Relaxed structures: P63mc InN(11-20) on Cmc21 BaMgF4(010)

2 cells of InN(11-20) on 3 of BaMgF4(010), with [0001] along [001]; the film is strained by +0.7% and +0.5% in the plane and −0.4% along its normal. The learned potential PET-MAD placed the film on the substrate, for up to three pairs of terminations. DFT then relaxed up to 6 Å on each side of the interface, with the rest of the substrate held and the rest of the film rigid, and the same atoms of each slab alone.

The interface (18 Ba, 72 F, 52 In, 18 Mg and 52 N atoms), relaxed in r2SCAN+rVV10:
212
Lattice="0 5.7646 0 -12.3255 0 0 0 0 57.6" pbc="T T F"
F -10.271 4.315 7.282
F -6.163 4.315 7.282
F -2.054 4.315 7.282
F -10.271 1.431 7.658
F -6.163 1.431 7.658
F -2.054 1.431 7.658
Ba -8.22 2.891 8.146
Ba -4.111 2.891 8.146
Ba -0.003 2.891 8.146
Mg -10.271 5.606 8.723
Mg -6.162 5.606 8.723
Mg -2.054 5.606 8.723
F -8.217 5.572 8.894
F -4.109 5.572 8.894
F 0 5.572 8.894
F -10.272 3.886 9.804
F -6.163 3.886 9.804
F -2.055 3.886 9.804
F -10.271 0.961 10.356
F -6.163 0.961 10.356
F -2.054 0.961 10.356
F -8.216 2.664 11.185
F -4.108 2.664 11.185
F 0.001 2.664 11.185
Mg -10.27 2.69 11.327
Mg -6.161 2.69 11.327
Mg -2.053 2.69 11.327
Ba -8.217 5.752 12.155
Ba -4.109 5.752 12.155
Ba 0 5.752 12.155
F -10.271 4.199 12.514
F -6.163 4.199 12.514
F -2.054 4.199 12.514
F -10.271 1.515 12.882
F -6.163 1.515 12.882
F -2.054 1.515 12.882
F -8.217 4.397 14.404
F -4.109 4.397 14.404
F 0 4.397 14.404
F -8.217 1.317 14.772
F -4.109 1.317 14.772
F 0 1.317 14.772
Ba -10.271 2.869 15.131
Ba -6.163 2.869 15.131
Ba -2.054 2.869 15.131
Mg -8.217 5.569 15.957
Mg -4.109 5.569 15.957
Mg 0 5.569 15.957
F -10.271 5.54 16.081
F -6.163 5.54 16.081
F -2.054 5.54 16.081
F -8.217 3.819 16.887
F -4.109 3.819 16.887
F 0 3.819 16.887
F -8.217 0.937 17.522
F -4.109 0.937 17.522
F 0 0.937 17.522
F -10.271 2.657 18.327
F -6.163 2.657 18.327
F -2.054 2.657 18.327
Mg -8.217 2.687 18.451
Mg -4.109 2.687 18.451
Mg 0 2.687 18.451
Ba -10.271 5.752 19.278
Ba -6.163 5.752 19.278
Ba -2.054 5.752 19.278
F -8.217 4.199 19.636
F -4.109 4.199 19.636
F 0 4.199 19.636
F -8.217 1.515 20.004
F -4.109 1.515 20.004
F 0 1.515 20.004
F -10.271 4.397 21.526
F -6.163 4.397 21.526
F -2.054 4.397 21.526
F -10.271 1.317 21.895
F -6.163 1.317 21.895
F -2.054 1.317 21.895
Ba -8.209 2.868 22.25
Ba -4.112 2.851 22.272
Ba 0.001 2.856 22.269
Mg -10.225 5.565 23.091
Mg -6.197 5.569 23.106
Mg -2.069 5.606 23.078
F -12.324 5.533 23.24
F -8.207 5.544 23.151
F -4.136 5.537 23.198
F -10.28 3.764 23.961
F -6.115 3.762 23.983
F -2.103 4.109 24.348
F -2.146 1.228 24.41
F -10.269 0.919 24.688
F -6.128 0.956 24.717
F -0.016 2.808 25.421
F -8.207 2.506 25.483
Mg -10.273 2.687 25.576
F -4.104 2.762 25.61
Mg -2.051 2.647 25.75
Mg -6.153 2.731 25.65
Ba -12.288 5.443 26.183
Ba -4.112 5.576 26.169
F -9.961 4.284 26.576
F -6.387 4.382 26.555
Ba -8.191 0.342 26.836
F -1.911 1.105 26.881
F -10.748 1.563 27.143
F -2.068 4.093 27.11
F -5.889 1.622 27.317
N -11.074 4.881 29.142
N -4.806 4.965 29.061
N -8.852 1.915 29.17
In -4.761 1.279 29.345
N -2.859 2.069 29.3
In -2.894 4.117 29.327
In -10.828 1.179 29.377
In -9.222 3.937 29.427
In -5.845 4.214 30.808
In -1.756 1.328 30.91
N -12.025 2.029 30.926
In -12.068 4.2 30.921
N -7.919 4.867 30.876
N -1.742 4.931 30.948
In -7.879 1.278 30.952
N -5.895 2.053 30.974
In -10.991 1.304 32.71
In -4.807 1.323 32.702
N -8.948 2.01 32.7
N -2.767 2.032 32.723
In -8.927 4.185 32.71
In -2.8 4.201 32.706
N -10.976 4.894 32.688
N -4.853 4.907 32.658
In -7.902 1.319 34.452
In -1.739 1.319 34.452
N -12.017 2.024 34.452
N -5.854 2.024 34.452
In -12.014 4.201 34.452
In -5.852 4.201 34.452
N -7.896 4.907 34.453
N -1.734 4.907 34.453
In -10.983 1.319 36.214
In -4.82 1.319 36.214
N -8.935 2.024 36.214
N -2.773 2.024 36.214
In -8.933 4.201 36.215
In -2.77 4.201 36.215
N -10.978 4.907 36.215
N -4.815 4.907 36.215
In -7.902 1.319 37.977
In -1.739 1.319 37.977
N -12.017 2.024 37.977
N -5.854 2.024 37.977
In -12.014 4.201 37.977
In -5.852 4.201 37.977
N -7.896 4.907 37.977
N -1.734 4.907 37.977
In -10.983 1.319 39.739
In -4.82 1.319 39.739
N -8.935 2.024 39.739
N -2.773 2.024 39.739
In -8.933 4.201 39.74
In -2.77 4.201 39.74
N -10.978 4.907 39.74
N -4.815 4.907 39.74
In -7.902 1.319 41.502
In -1.739 1.319 41.502
N -12.017 2.024 41.502
N -5.854 2.024 41.502
In -12.014 4.201 41.502
In -5.852 4.201 41.502
N -7.896 4.907 41.503
N -1.734 4.907 41.503
In -10.983 1.319 43.264
In -4.82 1.319 43.264
N -8.935 2.024 43.264
N -2.773 2.024 43.264
In -8.933 4.201 43.265
In -2.77 4.201 43.265
N -10.978 4.907 43.265
N -4.815 4.907 43.265
In -7.902 1.319 45.027
In -1.739 1.319 45.027
N -12.017 2.024 45.027
N -5.854 2.024 45.027
In -12.014 4.201 45.028
In -5.852 4.201 45.028
N -7.896 4.907 45.028
N -1.734 4.907 45.028
In -10.972 1.307 46.757
In -4.809 1.307 46.757
N -8.926 2.014 46.798
N -2.764 2.014 46.798
In -8.943 4.189 46.757
In -2.781 4.189 46.757
N -10.989 4.896 46.798
N -4.826 4.896 46.798
N -12.011 2.023 48.547
N -5.848 2.023 48.547
N -7.906 4.906 48.546
N -1.743 4.906 48.546
In -7.873 1.312 48.59
In -1.71 1.312 48.59
In -12.043 4.193 48.589
In -5.88 4.193 48.589
In -10.776 1.175 50.072
In -4.613 1.175 50.072
In -9.142 4.059 50.072
In -2.979 4.059 50.072
N -8.9 2.032 50.322
N -2.737 2.032 50.322
N -11.018 4.913 50.322
N -4.855 4.913 50.322

The strained slab of P63mc InN(11-20) alone (52 In and 52 N atoms), relaxed in r2SCAN+rVV10:
104
Lattice="0 5.7646 0 -12.3255 0 0 0 0 34.56" pbc="T T F"
N -8.893 2.023 6.697
N -2.731 2.023 6.698
N -11.003 4.904 6.698
N -4.84 4.905 6.698
In -10.782 1.178 6.923
In -4.619 1.178 6.923
In -9.114 4.061 6.924
In -2.952 4.061 6.924
In -7.869 1.311 8.434
In -1.706 1.311 8.434
In -12.027 4.193 8.434
In -5.864 4.194 8.434
N -12.005 2.025 8.473
N -5.842 2.025 8.473
N -7.891 4.907 8.473
N -1.729 4.907 8.473
N -8.916 2.014 10.23
N -2.753 2.014 10.23
N -10.98 4.896 10.23
N -4.817 4.896 10.23
In -10.963 1.307 10.252
In -4.8 1.307 10.252
In -8.933 4.189 10.252
In -2.771 4.189 10.252
In -7.892 1.315 11.993
In -1.729 1.315 11.993
N -12.007 2.021 11.992
N -5.844 2.021 11.992
In -12.005 4.197 11.993
In -5.842 4.197 11.993
N -7.887 4.903 11.993
N -1.724 4.903 11.993
In -10.973 1.315 13.755
In -4.811 1.315 13.755
N -8.926 2.021 13.755
N -2.763 2.021 13.755
In -8.924 4.197 13.756
In -2.761 4.197 13.756
N -10.968 4.903 13.756
N -4.805 4.903 13.756
In -7.892 1.315 15.518
In -1.729 1.315 15.518
N -12.007 2.021 15.518
N -5.844 2.021 15.518
In -12.005 4.197 15.518
In -5.842 4.197 15.518
N -7.887 4.903 15.518
N -1.724 4.903 15.518
In -10.973 1.315 17.28
In -4.811 1.315 17.28
N -8.926 2.021 17.28
N -2.763 2.021 17.28
In -8.924 4.197 17.281
In -2.761 4.197 17.281
N -10.968 4.903 17.281
N -4.805 4.903 17.281
In -7.892 1.315 19.043
In -1.729 1.315 19.043
N -12.007 2.021 19.043
N -5.844 2.021 19.043
In -12.005 4.197 19.043
In -5.842 4.197 19.043
N -7.887 4.903 19.043
N -1.724 4.903 19.043
In -10.973 1.315 20.805
In -4.811 1.315 20.805
N -8.926 2.021 20.805
N -2.763 2.021 20.805
In -8.924 4.197 20.806
In -2.761 4.197 20.806
N -10.968 4.903 20.806
N -4.805 4.903 20.806
In -7.892 1.315 22.568
In -1.729 1.315 22.568
N -12.007 2.021 22.568
N -5.844 2.021 22.568
In -12.005 4.197 22.568
In -5.842 4.197 22.568
N -7.887 4.903 22.568
N -1.724 4.903 22.568
In -10.962 1.303 24.298
In -4.8 1.303 24.298
N -8.917 2.01 24.339
N -2.754 2.01 24.339
In -8.934 4.185 24.298
In -2.771 4.185 24.298
N -10.979 4.892 24.339
N -4.817 4.892 24.339
In -7.864 1.308 26.131
In -1.701 1.308 26.131
N -12.001 2.02 26.087
N -5.838 2.02 26.087
In -12.033 4.189 26.129
In -5.87 4.189 26.129
N -7.897 4.902 26.087
N -1.734 4.902 26.087
In -10.766 1.171 27.612
In -4.603 1.171 27.612
In -9.132 4.056 27.613
In -2.969 4.056 27.613
N -8.891 2.028 27.862
N -2.728 2.028 27.862
N -11.008 4.909 27.863
N -4.846 4.909 27.863
